Relaxed point defects in AsS (P21/c)

Each is one defect in a periodic cell, named by the atoms that it adds and removes. Nearby atoms may have rearranged, and its site needn't be the most stable one. Unless it was free, the lattice is the bulk crystal's, which may come from another functional.

One interstitial Co atom (As32CoS32, charge +2, atomic moments summing to 1 μB), relaxed in HSE06:
65
Lattice="7.1427 -9.9625 -0.0012 -7.1427 -9.9625 0.0012 6.5984 0 -11.1014" pbc="T T T"
As 1.614 -8.379 -11.091
S 8.449 -16.205 -10.266
S 6.399 -11.511 -10.26
S 8.848 -6.307 -10.342
S 6.458 -1.671 -10.229
As 5.099 -14.847 -10.016
As 4.859 -4.938 -9.977
Co 6.333 -17.03 -9.827
S 2.951 -12.023 -9.565
S 4.723 -18.546 -9.449
S 10.184 -11.765 -9.393
S 4.388 -8.495 -9.301
As 6.792 -13.332 -9.037
As 6.726 -3.575 -9.045
As 3.483 -13.842 -8.399
As 6.382 -8.787 -8.262
As 3.453 -3.723 -8.295
As -0.646 -9.318 -8.145
As 10.345 -8.509 -7.664
S -0.245 -7.123 -7.544
As 3.143 -8.537 -7.425
S 5.377 -13.269 -7.281
S 6.854 -6.802 -7.348
S 5.406 -3.3 -7.235
S 3.491 -16.531 -6.663
S 3.44 -6.521 -6.478
S 8.309 -11.415 -6.408
As -2.329 -9.932 -6.367
As 5.029 -9.807 -6.408
S 1.15 -11.392 -6.318
As 5.546 -16.46 -5.79
As 5.499 -6.413 -5.606
As 1.137 -13.504 -5.509
As 1.156 -3.508 -5.465
S -1.626 -8.524 -4.832
As 8.767 -10.066 -4.749
S 5.532 -8.492 -4.731
S 3.184 -13.413 -4.606
As 1.626 -10.128 -4.586
S 3.186 -3.378 -4.524
S 1.333 -16.625 -3.77
S -0.246 -13.163 -3.784
S 6.855 -13.027 -3.812
S 1.194 -6.58 -3.822
As 3.483 -11.435 -3.565
As -3.694 -11.325 -3.587
As 7.306 -11.029 -2.944
As 0.205 -11.189 -2.811
As 3.159 -6.196 -2.759
As 3.172 -15.984 -2.605
As -0.131 -16.217 -2.136
As -0.107 -6.408 -1.987
S -5.055 -11.334 -1.781
S 2.161 -11.555 -1.739
S 3.604 -8.135 -1.73
S -3.47 -7.917 -1.514
As 1.61 -14.875 -0.974
As 1.768 -5.081 -1
S 0.159 -8.362 -0.91
S 0.022 -18.088 -0.792
S -2.027 -13.864 -0.799
S -2.202 -3.795 -0.694
As -2.205 -11.696 -0.14
As 4.954 -11.599 -0.05
As 2.204 -8.431 -0.01

One interstitial Co atom (As32CoS32, charge +1, atomic moments summing to 1.9 μB), loosely relaxed in HSE06:
65
Lattice="7.1427 -9.9625 -0.0012 -7.1427 -9.9625 0.0012 6.5984 0 -11.1014" pbc="T T T"
As 8.794 -8.372 -11.095
S 1.7 -6.298 -10.334
S 8.627 -6.225 -10.318
S 6.435 -11.602 -10.223
S 6.394 -1.518 -10.245
As 4.877 -14.89 -10.06
As 5.084 -4.861 -10.006
Co 6.265 -6.951 -9.862
S 10.082 -11.962 -9.535
S 2.985 -11.821 -9.42
S 4.541 -8.579 -9.372
S 11.564 -8.457 -9.321
As 6.717 -13.519 -9.079
As 6.775 -3.354 -9.029
As 3.441 -13.737 -8.357
As 3.474 -3.841 -8.395
As -0.746 -8.774 -8.256
As 6.442 -9.052 -8.186
As 3.141 -8.539 -7.557
As 10.283 -8.52 -7.471
S 6.897 -6.969 -7.409
S 5.38 -13.29 -7.277
S -0.282 -6.795 -7.327
S 5.362 -3.275 -7.27
S 3.467 -6.554 -6.596
S 3.437 -16.486 -6.486
S 1.128 -11.398 -6.373
As 4.893 -9.882 -6.373
As -2.132 -9.803 -6.431
S 8.27 -11.36 -6.342
As 5.51 -6.462 -5.692
As 5.49 -16.375 -5.6
As 1.135 -13.478 -5.486
As 1.114 -3.507 -5.53
S 5.488 -8.518 -4.768
As 1.585 -10.078 -4.688
S -1.632 -8.503 -4.742
S 3.171 -13.351 -4.559
As 8.75 -10.093 -4.617
S 3.157 -3.42 -4.615
S 1.207 -16.542 -3.815
S -0.29 -13.079 -3.806
S 6.863 -13.117 -3.818
S 1.303 -6.62 -3.813
As -3.688 -11.408 -3.577
As 3.431 -11.349 -3.585
As 0.149 -11.093 -2.894
As 7.32 -11.149 -2.846
As 3.162 -16.148 -2.742
As 3.19 -6.079 -2.686
As -0.116 -6.338 -2.097
As -0.112 -16.363 -1.994
S 2.09 -11.406 -1.77
S 2.125 -1.56 -1.76
S -3.53 -8.124 -1.719
S 3.654 -7.993 -1.611
As 1.756 -15.039 -0.99
As 1.674 -4.974 -1.015
S 0.161 -18.311 -0.91
S 0.091 -8.225 -0.85
S -2.039 -3.847 -0.775
S -2.194 -13.704 -0.743
As 4.925 -11.65 -0.113
As -2.209 -11.56 -0.036
As -4.936 -8.421 -0.006

One interstitial Co atom (As32CoS32, atomic moments summing to 1.2 μB), relaxed in HSE06:
65
Lattice="7.1427 -9.9625 -0.0012 -7.1427 -9.9625 0.0012 6.5984 0 -11.1014" pbc="T T T"
As 11.419 -11.614 -11.088
As 4.412 -11.433 -11.068
As 5.334 -5.097 -10.548
S 8.88 -6.399 -10.332
S 1.764 -6.393 -10.221
S 6.331 -1.643 -10.178
As 4.848 -14.788 -10.106
S 6.444 -11.504 -10.132
S 4.484 -18.395 -9.359
S 10.003 -11.976 -9.399
S 4.483 -8.238 -9.377
S 3.014 -11.729 -9.344
As 6.711 -13.478 -9.085
As 6.682 -3.579 -9.111
Co 3.777 -5.985 -9.034
As 3.43 -13.7 -8.349
As -0.723 -8.849 -8.27
As 6.485 -8.697 -8.308
As 3.245 -3.839 -8.165
As 3.159 -8.718 -7.593
As 10.297 -8.532 -7.546
S 5.387 -13.359 -7.266
S -0.25 -6.891 -7.285
S 6.861 -6.75 -7.313
S 5.309 -3.436 -7.343
S 3.321 -6.654 -6.677
S 3.457 -16.534 -6.488
As -2.169 -9.894 -6.507
As 5.121 -9.866 -6.538
S 1.096 -11.326 -6.364
S 8.298 -11.22 -6.276
As 5.363 -6.425 -5.678
As 5.503 -16.489 -5.574
As 1.056 -13.432 -5.547
As 1.123 -3.397 -5.527
S -1.673 -8.641 -4.776
S 5.421 -8.511 -4.837
S 3.103 -13.371 -4.634
As 1.587 -10.063 -4.639
As 8.712 -10.017 -4.492
S 3.135 -3.345 -4.544
S -0.368 -13.039 -3.872
S 6.82 -13.048 -3.842
S 1.249 -6.592 -3.815
S 1.178 -16.448 -3.693
As 3.402 -11.415 -3.576
As -3.757 -11.37 -3.45
As 0.124 -11.098 -2.879
As 7.237 -11.127 -2.788
As 3.18 -16.121 -2.681
As 3.164 -6.186 -2.734
As -0.101 -6.422 -1.948
As -0.063 -16.274 -1.823
S 2.052 -11.553 -1.78
S 3.651 -8.164 -1.771
S -3.527 -8.132 -1.714
S 2.018 -1.563 -1.662
S 4.968 -13.646 -0.909
S 0.206 -8.403 -0.925
As 1.738 -5.127 -0.94
S 0.169 -18.282 -0.833
As 1.881 -15.019 -0.844
S -2.203 -13.543 -0.752
As 2.273 -8.5 -0.053
As -4.915 -8.506 -0.003

One interstitial Co atom (As32CoS32, charge -1), relaxed in HSE06:
65
Lattice="7.1427 -9.9625 -0.0012 -7.1427 -9.9625 0.0012 6.5984 0 -11.1014" pbc="T T T"
As 4.419 -11.46 -11.09
As 1.692 -8.464 -11.092
As 5.296 -5.242 -10.359
S 8.91 -6.452 -10.297
S 6.452 -11.529 -10.161
S 1.811 -6.352 -10.195
S 6.288 -1.686 -10.2
As 4.856 -14.812 -10.108
S 9.963 -12.105 -9.458
S 4.504 -8.189 -9.472
S 3.011 -11.751 -9.379
S 11.624 -8.472 -9.341
As 6.714 -13.492 -9.09
As 6.646 -3.591 -9.06
Co 3.62 -6.095 -9.016
As 3.426 -13.708 -8.37
As -0.725 -8.881 -8.254
As 6.443 -8.715 -8.292
As 3.191 -3.969 -8.158
As 3.056 -8.32 -7.721
As 10.298 -8.554 -7.524
S 5.378 -13.345 -7.281
S -0.253 -6.913 -7.281
S 6.948 -6.78 -7.317
S 5.249 -3.398 -7.338
S 3.536 -6.377 -6.703
As 4.914 -9.726 -6.612
S 3.452 -16.542 -6.486
As -2.167 -9.908 -6.475
S 1.107 -11.277 -6.379
S 8.285 -11.271 -6.278
As 5.498 -16.483 -5.577
As 1.06 -13.396 -5.586
As 5.535 -6.4 -5.622
As 1.142 -3.438 -5.511
S 5.405 -8.52 -4.85
S -1.67 -8.629 -4.762
S 3.107 -13.347 -4.665
As 1.6 -10.027 -4.645
As 8.67 -10.023 -4.522
S 3.147 -3.334 -4.514
S -0.362 -13.017 -3.905
S 6.819 -13.062 -3.83
S 1.222 -6.547 -3.762
S 1.188 -16.444 -3.693
As 3.421 -11.392 -3.607
As -3.784 -11.342 -3.45
As 0.14 -11.086 -2.899
As 7.209 -11.128 -2.803
As 3.208 -16.132 -2.71
As 3.143 -6.152 -2.702
As -0.016 -16.233 -1.804
S 2.072 -11.541 -1.809
S 3.668 -8.146 -1.781
As -0.122 -6.411 -1.842
S -3.532 -8.142 -1.724
S 1.989 -1.549 -1.666
As 1.973 -15.001 -0.863
S 0.245 -8.438 -0.935
As 1.732 -5.137 -0.86
S -2.121 -3.867 -0.851
S 0.175 -18.248 -0.816
S -2.189 -13.575 -0.762
As 2.308 -8.533 -0.06
As 4.788 -11.766 -0.03

One interstitial Co atom (As32CoS32, charge +3), relaxed in HSE06:
65
Lattice="7.1427 -9.9625 -0.0012 -7.1427 -9.9625 0.0012 6.5984 0 -11.1014" pbc="T T T"
As 4.422 -11.539 -11.082
S 1.69 -6.264 -10.371
S 8.435 -6.275 -10.311
S 6.454 -1.621 -10.165
S 6.459 -11.549 -10.09
As 4.901 -14.837 -9.912
Co 6.307 -7.03 -9.852
As 5.218 -4.938 -9.937
S 10.126 -12.169 -9.488
S 4.661 -8.462 -9.529
S 11.482 -8.479 -9.409
S 3.043 -11.722 -9.334
As 6.732 -13.471 -8.911
As 6.884 -3.407 -8.918
As 6.667 -9.095 -8.443
As 3.429 -13.666 -8.252
As -0.814 -8.772 -8.347
As 3.513 -4.013 -8.311
As 3.18 -8.573 -7.74
S 6.85 -6.912 -7.638
As 10.235 -8.557 -7.532
S -0.353 -6.815 -7.371
S 5.41 -3.424 -7.202
S 5.357 -13.298 -7.13
As 4.984 -9.979 -6.689
S 3.418 -6.68 -6.621
S 3.375 -16.53 -6.531
As -2.175 -9.867 -6.542
S 1.205 -11.323 -6.327
S 8.251 -11.336 -6.287
As 5.481 -6.576 -5.793
As 5.425 -16.46 -5.621
As 1.103 -3.492 -5.494
As 1.182 -13.397 -5.411
S 5.586 -8.696 -5.019
S -1.688 -8.609 -4.82
As 8.755 -10.079 -4.555
As 1.615 -9.986 -4.643
S 3.156 -3.424 -4.605
S 3.19 -13.268 -4.429
S 1.116 -16.499 -3.842
S 6.87 -13.119 -3.76
S -0.291 -12.962 -3.782
S 1.296 -6.588 -3.818
As -3.674 -11.412 -3.557
As 3.435 -11.253 -3.482
As 0.137 -10.979 -2.874
As 3.101 -16.151 -2.803
As 7.351 -11.158 -2.771
As 3.158 -6.004 -2.661
As -0.142 -6.105 -2.194
As -0.15 -16.328 -1.98
S -3.591 -8.123 -1.77
S -4.972 -11.545 -1.716
S 2.055 -11.29 -1.69
S 3.597 -7.933 -1.612
As 1.745 -15.005 -1.032
As 1.647 -4.868 -0.981
S 0.127 -18.29 -0.915
S -0.084 -7.998 -0.824
S -1.944 -4.017 -0.739
S -2.138 -13.688 -0.636
As 4.996 -11.822 -0.051
As 2.073 -8.411 -0.093
As -4.966 -8.393 -0.027
